Relaxed structures from a DFT study of gaseous Rh(PF3); name: (trifluorophosphine)rhodium

They can include metastable forms and fragments. An ion may have rearranged or come apart. Learned potentials proposed many of the starting structures.

The neutral form of Rh(PF3) (3 F, 1 P and 1 Rh atoms, doublet), relaxed in ωB97X-D3(BJ):
5
pbc="F F F"
Rh 0.604 -1.311 1.598
F -1.508 0.131 -0.315
P 0.016 -0.034 0.043
F 0.526 -0.285 -1.425
F 0.361 1.5 0.099

The cation of Rh(PF3) (3 F, 1 P and 1 Rh atoms, charge +1, triplet), relaxed in ωB97X-D3(BJ):
5
pbc="F F F"
Rh 0.612 -1.355 1.626
F -1.521 0.128 -0.29
P -0.013 0.031 -0.037
F 0.533 -0.305 -1.428
F 0.389 1.5 0.129

The anion of Rh(PF3) (3 F, 1 P and 1 Rh atoms, charge -1, singlet), relaxed in ωB97X-D3(BJ):
5
pbc="F F F"
Rh 0.599 -1.304 1.582
F -1.508 0.145 -0.339
P 0.042 -0.092 0.111
F 0.52 -0.259 -1.439
F 0.347 1.51 0.085
